Relaxed structures from a DFT study of an adlayer of BH on Co(0001)

They can include metastable forms and reference structures, such as a clean host or a free molecule. Learned potentials proposed many of the starting structures, and made any amorphous part.

A slab (B8Co64H8, net moment 93.3 μB), relaxed in rev-vdW-DF2 with the first 32 atoms held:
80
Lattice="9.913 0 0 -4.9565 8.5849 0 0 0 22.5" pbc="T T F"
Co 0 1.431 6
Co 2.478 1.431 6
Co 4.957 1.431 6
Co 7.435 1.431 6
Co -1.239 3.577 6
Co 1.239 3.577 6
Co 3.717 3.577 6
Co 6.196 3.577 6
Co -2.478 5.723 6
Co 0 5.723 6
Co 2.478 5.723 6
Co 4.957 5.723 6
Co -3.717 7.87 6
Co -1.239 7.87 6
Co 1.239 7.87 6
Co 3.717 7.87 6
Co 1.239 0.715 8.001
Co 3.717 0.715 8.001
Co 6.196 0.715 8.001
Co 8.674 0.715 8.001
Co 0 2.862 8.001
Co 2.478 2.862 8.001
Co 4.957 2.862 8.001
Co 7.435 2.862 8.001
Co -1.239 5.008 8.001
Co 1.239 5.008 8.001
Co 3.717 5.008 8.001
Co 6.196 5.008 8.001
Co -2.478 7.154 8.001
Co 0 7.154 8.001
Co 2.478 7.154 8.001
Co 4.957 7.154 8.001
Co 0.001 1.438 9.996
Co 2.479 1.437 9.996
Co 4.957 1.437 9.996
Co 7.435 1.437 9.996
Co -1.238 3.577 10.027
Co 1.241 3.577 10.026
Co 3.719 3.577 10.026
Co 6.197 3.577 10.026
Co -2.477 5.708 10.043
Co 0.002 5.708 10.043
Co 2.48 5.708 10.043
Co 4.958 5.708 10.043
Co -3.715 7.853 10.014
Co -1.236 7.853 10.014
Co 1.242 7.853 10.014
Co 3.72 7.853 10.014
Co 1.242 0.699 11.985
Co 3.72 0.699 11.984
Co 6.198 0.699 11.985
Co 8.677 0.699 11.984
Co -1.237 5.043 12.017
Co 1.241 5.043 12.017
Co 3.72 5.043 12.017
Co 6.198 5.043 12.017
Co -2.474 7.167 11.967
Co 0.004 7.167 11.967
Co 2.482 7.167 11.967
Co 4.96 7.167 11.968
Co 0.001 2.848 12.078
Co 2.48 2.847 12.079
Co 4.958 2.848 12.078
Co 7.436 2.848 12.078
B -0.002 1.317 13.43
B 2.479 1.316 13.432
B 4.953 1.318 13.431
B 7.438 1.317 13.43
B -1.241 3.505 13.453
B 1.236 3.504 13.453
B 3.715 3.505 13.453
B 6.192 3.503 13.453
H -0.001 1.234 14.626
H 2.477 1.233 14.627
H 4.956 1.235 14.626
H 7.434 1.233 14.626
H -1.242 3.79 14.616
H 1.237 3.789 14.616
H 3.715 3.79 14.616
H 6.193 3.789 14.616

A slab (B8Co64H8, net moment 93.5 μB), relaxed in rev-vdW-DF2 with the first 32 atoms held:
80
Lattice="9.913 0 0 -4.9565 8.5849 0 0 0 22.5" pbc="T T F"
Co 0 1.431 6
Co 2.478 1.431 6
Co 4.957 1.431 6
Co 7.435 1.431 6
Co -1.239 3.577 6
Co 1.239 3.577 6
Co 3.717 3.577 6
Co 6.196 3.577 6
Co -2.478 5.723 6
Co 0 5.723 6
Co 2.478 5.723 6
Co 4.957 5.723 6
Co -3.717 7.87 6
Co -1.239 7.87 6
Co 1.239 7.87 6
Co 3.717 7.87 6
Co 1.239 0.715 8.001
Co 3.717 0.715 8.001
Co 6.196 0.715 8.001
Co 8.674 0.715 8.001
Co 0 2.862 8.001
Co 2.478 2.862 8.001
Co 4.957 2.862 8.001
Co 7.435 2.862 8.001
Co -1.239 5.008 8.001
Co 1.239 5.008 8.001
Co 3.717 5.008 8.001
Co 6.196 5.008 8.001
Co -2.478 7.154 8.001
Co 0 7.154 8.001
Co 2.478 7.154 8.001
Co 4.957 7.154 8.001
Co 0.002 1.444 10.022
Co 2.47 1.43 9.981
Co 4.963 1.45 10.005
Co 7.443 1.436 9.989
Co -1.24 3.573 10.008
Co 1.229 3.581 10.027
Co 3.733 3.591 10.026
Co 6.199 3.572 10.027
Co -2.477 5.722 10.014
Co 0.012 5.723 10.012
Co 4.946 5.73 10.028
Co -3.724 7.858 10.029
Co -1.236 7.854 10.019
Co 1.246 7.859 10.022
Co 3.721 7.865 10.027
Co 2.485 5.716 10.055
Co 1.26 0.705 12.016
Co 3.731 0.709 11.976
Co 6.189 0.697 11.979
Co 8.666 0.714 12.007
Co 2.502 2.85 11.978
Co -1.217 5.024 11.987
Co 1.235 5.016 12.015
Co 3.72 5.006 11.986
Co 6.174 5.025 11.986
Co -2.483 7.167 12.016
Co 0 7.16 11.998
Co 2.483 7.161 11.974
Co 4.957 7.172 11.981
Co 7.428 2.844 12.077
Co -0.01 2.867 12.118
Co 4.933 2.858 12.052
B 4.956 0.25 13.415
B -0.027 1.332 13.446
B 7.359 1.341 13.436
B 2.628 1.475 13.417
B 1.362 3.407 13.44
B 6.273 3.734 13.443
B -2.487 5.538 13.412
B -1.278 3.695 13.481
H -2.482 5.938 14.546
H 4.954 0.074 14.603
H 0.004 1.227 14.64
H 7.351 1.281 14.633
H 2.613 1.412 14.616
H 5.94 3.575 14.588
H 1.409 3.712 14.6
H -1.218 3.685 14.68

A slab (B10Co64H10, net moment 91 μB), relaxed in rev-vdW-DF2 with the first 32 atoms held:
84
Lattice="9.913 0 0 -4.9565 8.5849 0 0 0 22.5" pbc="T T F"
Co 0 1.431 6
Co 2.478 1.431 6
Co 4.957 1.431 6
Co 7.435 1.431 6
Co -1.239 3.577 6
Co 1.239 3.577 6
Co 3.717 3.577 6
Co 6.196 3.577 6
Co -2.478 5.723 6
Co 0 5.723 6
Co 2.478 5.723 6
Co 4.957 5.723 6
Co -3.717 7.87 6
Co -1.239 7.87 6
Co 1.239 7.87 6
Co 3.717 7.87 6
Co 1.239 0.715 8.001
Co 3.717 0.715 8.001
Co 6.196 0.715 8.001
Co 8.674 0.715 8.001
Co 0 2.862 8.001
Co 2.478 2.862 8.001
Co 4.957 2.862 8.001
Co 7.435 2.862 8.001
Co -1.239 5.008 8.001
Co 1.239 5.008 8.001
Co 3.717 5.008 8.001
Co 6.196 5.008 8.001
Co -2.478 7.154 8.001
Co 0 7.154 8.001
Co 2.478 7.154 8.001
Co 4.957 7.154 8.001
Co 0.009 1.419 10.008
Co 2.46 1.434 10.021
Co 4.965 1.419 10.008
Co 7.417 1.434 10.021
Co -1.252 3.579 9.997
Co 1.249 3.586 10.005
Co 3.704 3.579 9.997
Co 6.206 3.586 10.005
Co -2.463 5.72 10.025
Co 0.009 5.732 10.009
Co 2.494 5.72 10.025
Co 4.965 5.732 10.009
Co -3.715 7.871 10.033
Co -1.252 7.864 9.982
Co 1.242 7.871 10.033
Co 3.704 7.864 9.982
Co 1.247 0.709 12.003
Co 3.715 0.725 11.979
Co 6.204 0.709 12.003
Co 8.671 0.725 11.979
Co -0.002 2.848 11.978
Co 2.521 2.828 12.024
Co 4.955 2.847 11.978
Co 7.478 2.828 12.024
Co -1.155 4.963 11.977
Co 3.802 4.963 11.977
Co -0.002 7.166 11.976
Co 4.954 7.166 11.976
Co 1.257 5.001 12.084
Co 6.213 5 12.084
Co -2.477 7.142 12.087
Co 2.48 7.142 12.087
B -1.034 2.028 13.432
B 3.92 2.03 13.432
B 1.145 3.487 13.418
B 6.101 3.487 13.418
B -2.36 5.641 13.433
B 2.597 5.642 13.434
B -1.226 7.986 13.426
B 3.731 7.987 13.426
B 1.054 6.554 13.484
B 6.01 6.554 13.484
H -1.805 5.329 14.454
H 3.153 5.33 14.454
H -1.099 2.071 14.629
H 3.857 2.072 14.629
H 1.237 3.413 14.613
H 6.192 3.413 14.613
H -1.213 8.005 14.624
H 3.743 8.005 14.624
H 0.838 6.659 14.665
H 5.794 6.658 14.665

A slab (B10Co64H10, net moment 93.1 μB), relaxed in rev-vdW-DF2 with the first 32 atoms held:
84
Lattice="9.913 0 0 -4.9565 8.5849 0 0 0 22.5" pbc="T T F"
Co 0 1.431 6
Co 2.478 1.431 6
Co 4.957 1.431 6
Co 7.435 1.431 6
Co -1.239 3.577 6
Co 1.239 3.577 6
Co 3.717 3.577 6
Co 6.196 3.577 6
Co -2.478 5.723 6
Co 0 5.723 6
Co 2.478 5.723 6
Co 4.957 5.723 6
Co -3.717 7.87 6
Co -1.239 7.87 6
Co 1.239 7.87 6
Co 3.717 7.87 6
Co 1.239 0.715 8.001
Co 3.717 0.715 8.001
Co 6.196 0.715 8.001
Co 8.674 0.715 8.001
Co 0 2.862 8.001
Co 2.478 2.862 8.001
Co 4.957 2.862 8.001
Co 7.435 2.862 8.001
Co -1.239 5.008 8.001
Co 1.239 5.008 8.001
Co 3.717 5.008 8.001
Co 6.196 5.008 8.001
Co -2.478 7.154 8.001
Co 0 7.154 8.001
Co 2.478 7.154 8.001
Co 4.957 7.154 8.001
Co -0.005 1.426 10.025
Co 2.485 1.425 10.024
Co 4.946 1.432 10.023
Co 7.452 1.433 10.028
Co -1.25 3.578 10.007
Co 1.245 3.577 10.025
Co 3.728 3.576 10.017
Co 6.196 3.583 10.024
Co -2.473 5.708 9.98
Co 0.017 5.698 10.015
Co 2.468 5.708 10.042
Co 4.952 5.715 10.01
Co -3.72 7.867 9.989
Co -1.233 7.892 10.001
Co 1.25 7.855 9.977
Co 3.718 7.89 10.04
Co 1.246 0.682 12.024
Co 3.718 0.715 12.048
Co 6.199 0.694 11.952
Co -0.038 2.887 12.007
Co 2.499 2.863 12.022
Co 1.247 4.998 12.043
Co 3.724 5.045 11.983
Co -1.24 5.062 11.998
Co 6.192 5.086 11.975
Co -2.446 7.129 11.954
Co -0.009 7.141 11.964
Co 2.491 7.146 11.988
Co 4.945 7.14 11.971
Co 8.683 0.719 12.052
Co 4.98 2.848 12.077
Co 7.413 2.866 12.079
B 3.716 3.522 13.417
B -1.245 3.634 13.424
B 6.172 3.693 13.435
B -1.231 6.615 13.42
B -3.544 7.81 13.383
B 1.088 7.924 13.373
B 6.217 1.881 13.476
B 0.316 1.637 13.577
B 2.1 1.635 13.616
B 1.212 3.186 13.58
H -0.406 1.206 14.447
H 2.799 1.24 14.519
H 1.223 4.02 14.455
H 6.178 4.312 14.465
H -1.271 3.768 14.614
H 3.725 3.815 14.579
H -1.224 6.564 14.619
H -3.753 7.635 14.551
H 1.261 7.78 14.553
H 6.234 1.687 14.665

A slab (B10Co64H10, net moment 91.2 μB), relaxed in rev-vdW-DF2 with the first 32 atoms held:
84
Lattice="9.913 0 0 -4.9565 8.5849 0 0 0 22.5" pbc="T T F"
Co 0 1.431 6
Co 2.478 1.431 6
Co 4.957 1.431 6
Co 7.435 1.431 6
Co -1.239 3.577 6
Co 1.239 3.577 6
Co 3.717 3.577 6
Co 6.196 3.577 6
Co -2.478 5.723 6
Co 0 5.723 6
Co 2.478 5.723 6
Co 4.957 5.723 6
Co -3.717 7.87 6
Co -1.239 7.87 6
Co 1.239 7.87 6
Co 3.717 7.87 6
Co 1.239 0.715 8.001
Co 3.717 0.715 8.001
Co 6.196 0.715 8.001
Co 8.674 0.715 8.001
Co 0 2.862 8.001
Co 2.478 2.862 8.001
Co 4.957 2.862 8.001
Co 7.435 2.862 8.001
Co -1.239 5.008 8.001
Co 1.239 5.008 8.001
Co 3.717 5.008 8.001
Co 6.196 5.008 8.001
Co -2.478 7.154 8.001
Co 0 7.154 8.001
Co 2.478 7.154 8.001
Co 4.957 7.154 8.001
Co 0.021 1.419 10.011
Co 2.481 1.421 10.03
Co 4.962 1.428 10.018
Co 7.428 1.449 10.002
Co -1.258 3.574 10.002
Co 1.237 3.579 9.952
Co 3.727 3.579 10.03
Co 6.2 3.574 10.04
Co -2.473 5.72 10.018
Co -0.007 5.742 10.002
Co 2.5 5.711 10.011
Co 4.96 5.714 10.03
Co -3.707 7.872 10.03
Co -1.235 7.867 10.04
Co 1.22 7.867 10.002
Co 3.715 7.871 9.952
Co 1.245 0.712 12.022
Co 6.274 0.67 11.958
Co 8.68 0.713 11.979
Co 7.492 2.828 12.046
Co 0.005 2.858 11.978
Co 2.463 2.87 11.962
Co -1.161 4.963 11.958
Co 1.245 5.005 11.978
Co 3.724 5.005 12.022
Co 0.058 7.121 12.047
Co 2.483 7.15 11.978
Co 4.942 7.163 11.962
Co 3.723 0.725 12.084
Co 4.952 2.852 12.084
Co 6.201 5.017 12.084
Co -2.483 7.145 12.084
B 5.079 1.361 13.423
B -0.931 1.968 13.432
B 1.203 3.599 13.397
B -2.356 5.652 13.423
B 1.551 6.259 13.432
B 3.681 7.89 13.397
B 3.509 2.268 13.48
B 6.126 3.617 13.457
B 5.986 6.559 13.48
B -1.31 7.911 13.457
H 5.619 1.049 14.452
H -1.816 5.341 14.452
H -0.99 2.003 14.63
H 6.276 3.53 14.644
H 1.169 3.618 14.595
H 1.492 6.293 14.63
H -1.161 7.825 14.644
H 3.647 7.91 14.595
H 3.319 2.377 14.664
H 5.796 6.668 14.664

A slab (B10Co64H10, net moment 92.5 μB), relaxed in rev-vdW-DF2 with the first 32 atoms held:
84
Lattice="9.913 0 0 -4.9565 8.5849 0 0 0 22.5" pbc="T T F"
Co 0 1.431 6
Co 2.478 1.431 6
Co 4.957 1.431 6
Co 7.435 1.431 6
Co -1.239 3.577 6
Co 1.239 3.577 6
Co 3.717 3.577 6
Co 6.196 3.577 6
Co -2.478 5.723 6
Co 0 5.723 6
Co 2.478 5.723 6
Co 4.957 5.723 6
Co -3.717 7.87 6
Co -1.239 7.87 6
Co 1.239 7.87 6
Co 3.717 7.87 6
Co 1.239 0.715 8.001
Co 3.717 0.715 8.001
Co 6.196 0.715 8.001
Co 8.674 0.715 8.001
Co 0 2.862 8.001
Co 2.478 2.862 8.001
Co 4.957 2.862 8.001
Co 7.435 2.862 8.001
Co -1.239 5.008 8.001
Co 1.239 5.008 8.001
Co 3.717 5.008 8.001
Co 6.196 5.008 8.001
Co -2.478 7.154 8.001
Co 0 7.154 8.001
Co 2.478 7.154 8.001
Co 4.957 7.154 8.001
Co 0.016 1.419 10.021
Co 2.464 1.419 10.023
Co 4.965 1.426 10.005
Co 7.429 1.427 10.006
Co -1.241 3.595 10.022
Co 1.243 3.575 9.982
Co 3.721 3.595 10.022
Co 6.198 3.574 9.989
Co -2.475 5.722 10.032
Co -0.017 5.716 10.023
Co 2.497 5.715 10.021
Co 4.957 5.721 10.033
Co -3.715 7.87 10.033
Co -1.235 7.869 9.989
Co 1.24 7.876 10.006
Co 3.718 7.869 9.988
Co 3.735 0.746 11.988
Co 6.199 0.713 11.976
Co 8.664 0.747 11.988
Co 4.938 2.832 11.987
Co 7.463 2.831 11.992
Co -0.001 2.858 11.994
Co 2.489 2.856 11.999
Co 1.242 5.01 11.994
Co 6.2 4.954 12.026
Co 0.042 7.146 11.994
Co 2.446 7.147 11.988
Co -2.429 7.178 12.026
Co 4.915 7.179 12.025
Co 1.241 0.702 12.057
Co -1.245 5.011 12.055
Co 3.73 5.013 12.056
B -1.199 2.15 13.429
B 3.704 2.15 13.43
B 6.194 3.438 13.406
B 1.234 3.579 13.407
B 1.255 6.396 13.43
B -1.121 7.941 13.409
B 3.595 7.941 13.406
B -2.821 5.92 13.589
B 5.307 5.922 13.588
B -3.714 7.465 13.588
H -2.093 5.499 14.458
H 4.58 5.499 14.458
H -3.712 8.306 14.458
H -1.197 2.153 14.629
H 3.698 2.157 14.629
H 6.197 3.349 14.602
H 1.241 3.576 14.608
H 1.255 6.392 14.63
H -1.039 7.981 14.604
H 3.521 7.981 14.602

A slab (B12Co64H12, net moment 86.8 μB), relaxed in rev-vdW-DF2 with the first 32 atoms held:
88
Lattice="9.913 0 0 -4.9565 8.5849 0 0 0 22.5" pbc="T T F"
Co 0 1.431 6
Co 2.478 1.431 6
Co 4.957 1.431 6
Co 7.435 1.431 6
Co -1.239 3.577 6
Co 1.239 3.577 6
Co 3.717 3.577 6
Co 6.196 3.577 6
Co -2.478 5.723 6
Co 0 5.723 6
Co 2.478 5.723 6
Co 4.957 5.723 6
Co -3.717 7.87 6
Co -1.239 7.87 6
Co 1.239 7.87 6
Co 3.717 7.87 6
Co 1.239 0.715 8.001
Co 3.717 0.715 8.001
Co 6.196 0.715 8.001
Co 8.674 0.715 8.001
Co 0 2.862 8.001
Co 2.478 2.862 8.001
Co 4.957 2.862 8.001
Co 7.435 2.862 8.001
Co -1.239 5.008 8.001
Co 1.239 5.008 8.001
Co 3.717 5.008 8.001
Co 6.196 5.008 8.001
Co -2.478 7.154 8.001
Co 0 7.154 8.001
Co 2.478 7.154 8.001
Co 4.957 7.154 8.001
Co 0.004 1.429 10.014
Co 2.482 1.429 10.014
Co 4.96 1.429 10.014
Co 7.439 1.429 10.014
Co -1.236 3.572 10.027
Co 1.242 3.572 10.027
Co 3.72 3.572 10.027
Co 6.198 3.572 10.027
Co -2.475 5.698 10.004
Co 0.003 5.698 10.004
Co 2.481 5.698 10.004
Co 4.959 5.698 10.004
Co -3.714 7.882 9.978
Co -1.236 7.882 9.978
Co 1.243 7.882 9.978
Co 3.721 7.882 9.978
Co -1.237 5.074 12.006
Co 1.241 5.074 12.006
Co 3.72 5.074 12.006
Co 6.198 5.074 12.006
Co -2.473 7.148 11.955
Co 0.005 7.147 11.955
Co 2.483 7.148 11.955
Co 4.962 7.147 11.955
Co 1.244 0.694 12.074
Co 3.723 0.694 12.074
Co 6.2 0.694 12.074
Co 8.679 0.694 12.074
Co 0 2.862 12.069
Co 2.478 2.862 12.069
Co 4.956 2.862 12.069
Co 7.434 2.862 12.069
B -1.244 3.562 13.429
B 1.236 3.562 13.429
B 3.712 3.562 13.429
B 6.192 3.562 13.429
B -3.713 7.668 13.409
B -1.235 7.668 13.409
B 1.244 7.667 13.409
B 3.721 7.668 13.409
B 0.004 1.427 13.483
B 2.483 1.427 13.483
B 4.96 1.427 13.483
B 7.439 1.427 13.483
H -1.241 3.874 14.586
H 1.236 3.874 14.586
H 3.715 3.874 14.586
H 6.192 3.874 14.586
H -3.714 7.619 14.606
H -1.234 7.619 14.606
H 1.243 7.618 14.606
H 3.722 7.619 14.606
H 0.005 1.404 14.681
H 2.483 1.403 14.681
H 4.961 1.403 14.681
H 7.44 1.403 14.681

A slab (B12Co64H12, net moment 86.5 μB), relaxed in rev-vdW-DF2 with the first 32 atoms held:
88
Lattice="9.913 0 0 -4.9565 8.5849 0 0 0 22.5" pbc="T T F"
Co 0 1.431 6
Co 2.478 1.431 6
Co 4.957 1.431 6
Co 7.435 1.431 6
Co -1.239 3.577 6
Co 1.239 3.577 6
Co 3.717 3.577 6
Co 6.196 3.577 6
Co -2.478 5.723 6
Co 0 5.723 6
Co 2.478 5.723 6
Co 4.957 5.723 6
Co -3.717 7.87 6
Co -1.239 7.87 6
Co 1.239 7.87 6
Co 3.717 7.87 6
Co 1.239 0.715 8.001
Co 3.717 0.715 8.001
Co 6.196 0.715 8.001
Co 8.674 0.715 8.001
Co 0 2.862 8.001
Co 2.478 2.862 8.001
Co 4.957 2.862 8.001
Co 7.435 2.862 8.001
Co -1.239 5.008 8.001
Co 1.239 5.008 8.001
Co 3.717 5.008 8.001
Co 6.196 5.008 8.001
Co -2.478 7.154 8.001
Co 0 7.154 8.001
Co 2.478 7.154 8.001
Co 4.957 7.154 8.001
Co 0.003 1.432 10.017
Co 2.478 1.431 9.997
Co 4.953 1.444 10.002
Co 7.444 1.423 9.983
Co -1.224 3.568 9.991
Co 1.24 3.574 10.017
Co 3.716 3.573 10.029
Co 6.179 3.588 10.016
Co -2.496 5.733 10.016
Co 0.012 5.72 9.983
Co 2.487 5.722 10.014
Co 4.96 5.721 10.021
Co -3.715 7.874 10.029
Co -1.252 7.865 10.002
Co 1.254 7.861 9.967
Co 3.723 7.863 10.014
Co 3.761 0.69 11.974
Co 6.18 0.691 11.968
Co 5.009 2.833 12.024
Co 7.432 2.855 11.97
Co -1.235 5.014 11.968
Co 6.265 4.968 12.01
Co -2.429 7.124 12.024
Co 0.013 7.18 11.969
Co 2.48 7.153 12.027
Co 1.26 0.72 12.071
Co 8.65 0.717 12.068
Co 2.486 2.841 12.071
Co -0.008 2.867 12.084
Co 1.227 5.028 12.067
Co 3.727 5 12.069
Co 4.967 7.149 12.068
B 4.963 0 13.415
B 2.609 1.356 13.443
B 7.285 1.475 13.411
B 3.652 3.608 13.446
B -1.406 3.677 13.417
B 4.96 5.723 13.426
B -0.117 5.826 13.411
B -3.784 7.913 13.446
B -0.007 1.42 13.479
B 1.247 3.589 13.478
B 2.466 5.712 13.466
B 3.722 7.886 13.466
H 2.675 1.317 14.637
H 7.206 1.493 14.607
H 3.945 3.445 14.598
H -1.45 3.7 14.614
H 5.225 5.568 14.585
H -0.168 5.89 14.606
H -3.499 7.745 14.599
H 0.029 8.57 14.613
H -0.015 1.428 14.676
H 1.236 3.592 14.676
H 2.451 5.794 14.661
H 3.642 7.858 14.661

A slab (B12Co64H12, net moment 91.1 μB), relaxed in rev-vdW-DF2 with the first 32 atoms held:
88
Lattice="9.913 0 0 -4.9565 8.5849 0 0 0 22.5" pbc="T T F"
Co 0 1.431 6
Co 2.478 1.431 6
Co 4.957 1.431 6
Co 7.435 1.431 6
Co -1.239 3.577 6
Co 1.239 3.577 6
Co 3.717 3.577 6
Co 6.196 3.577 6
Co -2.478 5.723 6
Co 0 5.723 6
Co 2.478 5.723 6
Co 4.957 5.723 6
Co -3.717 7.87 6
Co -1.239 7.87 6
Co 1.239 7.87 6
Co 3.717 7.87 6
Co 1.239 0.715 8.001
Co 3.717 0.715 8.001
Co 6.196 0.715 8.001
Co 8.674 0.715 8.001
Co 0 2.862 8.001
Co 2.478 2.862 8.001
Co 4.957 2.862 8.001
Co 7.435 2.862 8.001
Co -1.239 5.008 8.001
Co 1.239 5.008 8.001
Co 3.717 5.008 8.001
Co 6.196 5.008 8.001
Co -2.478 7.154 8.001
Co 0 7.154 8.001
Co 2.478 7.154 8.001
Co 4.957 7.154 8.001
Co 0.001 1.44 10.031
Co 2.477 1.427 9.971
Co 4.957 1.44 9.997
Co 7.441 1.428 9.971
Co -1.22 3.569 10.023
Co 1.223 3.567 10.023
Co 3.727 3.572 9.996
Co 6.188 3.572 9.997
Co -2.476 5.742 10.025
Co 0.003 5.721 10.017
Co 2.479 5.743 10.023
Co 4.959 5.726 9.971
Co -3.707 7.863 10.03
Co -1.255 7.858 10.025
Co 1.256 7.857 10.022
Co 3.71 7.864 10.031
Co 1.285 0.738 12.019
Co 3.741 0.727 11.965
Co 6.18 0.728 11.959
Co 8.636 0.738 12.022
Co 2.502 2.867 11.96
Co 4.959 2.86 11.998
Co 7.416 2.869 11.96
Co -1.283 4.98 12.025
Co 1.291 4.978 12.021
Co 3.725 4.984 11.96
Co 6.198 4.981 11.963
Co 4.96 7.103 12.02
Co 0.002 7.206 12.024
Co 0.003 2.866 12.102
Co 2.477 7.15 12.103
Co -2.471 7.15 12.103
B 4.968 0.152 13.419
B 2.603 1.503 13.401
B 7.31 1.503 13.4
B 2.624 4.208 13.417
B 7.311 4.208 13.419
B 4.958 5.579 13.401
B 0.006 1.028 13.578
B 0.006 4.691 13.586
B -0.886 6.236 13.588
B 0.897 6.234 13.585
B -4.057 8.065 13.576
B 4.07 8.067 13.578
H 0.011 1.78 14.515
H 0.001 3.936 14.521
H -1.534 6.611 14.528
H 1.55 6.617 14.519
H -3.404 7.689 14.512
H 3.42 7.688 14.515
H 4.966 0.207 14.614
H 2.658 1.532 14.597
H 7.257 1.533 14.596
H 2.669 4.183 14.612
H 7.261 4.181 14.614
H 4.962 5.516 14.597

A slab (B14Co64H14, net moment 82.6 μB), relaxed in rev-vdW-DF2 with the first 32 atoms held:
92
Lattice="9.913 0 0 -4.9565 8.5849 0 0 0 22.5" pbc="T T F"
Co 0 1.431 6
Co 2.478 1.431 6
Co 4.957 1.431 6
Co 7.435 1.431 6
Co -1.239 3.577 6
Co 1.239 3.577 6
Co 3.717 3.577 6
Co 6.196 3.577 6
Co -2.478 5.723 6
Co 0 5.723 6
Co 2.478 5.723 6
Co 4.957 5.723 6
Co -3.717 7.87 6
Co -1.239 7.87 6
Co 1.239 7.87 6
Co 3.717 7.87 6
Co 1.239 0.715 8.001
Co 3.717 0.715 8.001
Co 6.196 0.715 8.001
Co 8.674 0.715 8.001
Co 0 2.862 8.001
Co 2.478 2.862 8.001
Co 4.957 2.862 8.001
Co 7.435 2.862 8.001
Co -1.239 5.008 8.001
Co 1.239 5.008 8.001
Co 3.717 5.008 8.001
Co 6.196 5.008 8.001
Co -2.478 7.154 8.001
Co 0 7.154 8.001
Co 2.478 7.154 8.001
Co 4.957 7.154 8.001
Co 0.003 1.431 10.005
Co 2.482 1.429 9.986
Co 4.958 1.443 9.974
Co 7.438 1.43 9.987
Co -1.234 3.574 10.005
Co 1.241 3.574 10.005
Co 3.724 3.579 10.015
Co 6.194 3.579 10.016
Co -2.481 5.723 10.016
Co 0.003 5.721 9.987
Co 2.485 5.724 10.016
Co 4.958 5.722 10.003
Co -3.716 7.863 10.015
Co -1.249 7.862 9.973
Co 1.252 7.862 9.974
Co 3.72 7.863 10.016
Co 3.758 0.692 11.958
Co 6.164 0.697 11.956
Co 4.96 2.85 12.042
Co -2.466 7.157 12.04
Co 0.001 7.19 11.955
Co 2.471 7.159 12.038
Co 1.268 0.714 12.055
Co 8.654 0.716 12.054
Co 2.494 2.838 12.055
Co 7.428 2.841 12.055
Co 0.005 2.859 12.056
Co -1.225 5.024 12.055
Co 1.229 5.025 12.054
Co 3.714 5.004 12.067
Co 6.202 5.005 12.067
Co 4.958 7.159 12.068
B 2.617 1.352 13.43
B 7.303 1.354 13.429
B 0.001 5.877 13.429
B 0.013 8.573 13.407
B 0.003 1.422 13.456
B -1.237 3.576 13.457
B 1.249 3.578 13.456
B 3.685 3.569 13.465
B 6.234 3.574 13.466
B -2.457 5.695 13.465
B 2.453 5.702 13.464
B 4.957 5.722 13.476
B -3.723 7.901 13.465
B 3.724 7.903 13.464
H 2.681 1.314 14.624
H 7.241 1.318 14.624
H 0 5.946 14.624
H 0.013 8.574 14.606
H 0.005 1.417 14.653
H 3.762 3.52 14.658
H 6.158 3.523 14.658
H -1.242 3.579 14.654
H 1.254 3.58 14.653
H 4.956 5.724 14.67
H -2.449 5.785 14.658
H 2.449 5.791 14.656
H -3.645 7.86 14.658
H 3.645 7.862 14.656

A slab (B14Co64H14, net moment 82.7 μB), relaxed in rev-vdW-DF2 with the first 32 atoms held:
92
Lattice="9.913 0 0 -4.9565 8.5849 0 0 0 22.5" pbc="T T F"
Co 0 1.431 6
Co 2.478 1.431 6
Co 4.957 1.431 6
Co 7.435 1.431 6
Co -1.239 3.577 6
Co 1.239 3.577 6
Co 3.717 3.577 6
Co 6.196 3.577 6
Co -2.478 5.723 6
Co 0 5.723 6
Co 2.478 5.723 6
Co 4.957 5.723 6
Co -3.717 7.87 6
Co -1.239 7.87 6
Co 1.239 7.87 6
Co 3.717 7.87 6
Co 1.239 0.715 8.001
Co 3.717 0.715 8.001
Co 6.196 0.715 8.001
Co 8.674 0.715 8.001
Co 0 2.862 8.001
Co 2.478 2.862 8.001
Co 4.957 2.862 8.001
Co 7.435 2.862 8.001
Co -1.239 5.008 8.001
Co 1.239 5.008 8.001
Co 3.717 5.008 8.001
Co 6.196 5.008 8.001
Co -2.478 7.154 8.001
Co 0 7.154 8.001
Co 2.478 7.154 8.001
Co 4.957 7.154 8.001
Co -0.007 1.437 9.981
Co 2.486 1.426 9.991
Co 4.96 1.428 10.001
Co 7.441 1.427 10.014
Co -1.233 3.585 10.005
Co 1.239 3.58 10.003
Co 3.722 3.574 9.997
Co 6.2 3.575 10.001
Co -2.476 5.723 10.013
Co -0.001 5.724 10.009
Co 2.475 5.721 10.003
Co 4.964 5.718 9.99
Co -3.705 7.863 9.998
Co -1.237 7.868 10.013
Co 1.235 7.86 10.005
Co 3.708 7.872 9.981
Co 1.223 0.722 11.97
Co 6.212 0.701 12.049
Co 8.73 0.683 11.99
Co 0.013 2.845 11.999
Co 2.473 2.853 12.044
Co 4.962 2.858 12.044
Co 7.455 2.855 12.048
Co 3.723 5.017 12.044
Co 2.499 7.151 11.999
Co 4.943 7.165 11.969
Co 3.716 0.717 12.059
Co -1.239 5.006 12.069
Co 1.245 5.004 12.067
Co 6.194 5.008 12.059
Co -2.495 7.164 12.076
Co 0.001 7.155 12.069
B 2.386 1.417 13.435
B 7.421 1.439 13.414
B -1.194 3.52 13.449
B 3.723 3.574 13.446
B 4.923 5.811 13.434
B 1.311 7.858 13.449
B -3.877 7.961 13.419
B 4.974 1.426 13.458
B 1.223 3.528 13.452
B 6.208 3.564 13.458
B -2.49 5.726 13.479
B -0.004 5.726 13.48
B 2.512 5.761 13.452
B -1.248 7.877 13.479
H 7.692 1.282 14.572
H 2.364 1.394 14.63
H -1.169 3.491 14.645
H 1.201 3.518 14.647
H 3.71 3.582 14.642
H 2.51 5.785 14.647
H 4.931 5.842 14.63
H 1.348 7.851 14.645
H -3.931 7.994 14.615
H 4.972 1.423 14.655
H 6.21 3.567 14.655
H -2.493 5.726 14.674
H 0.002 5.722 14.675
H -1.25 7.881 14.674
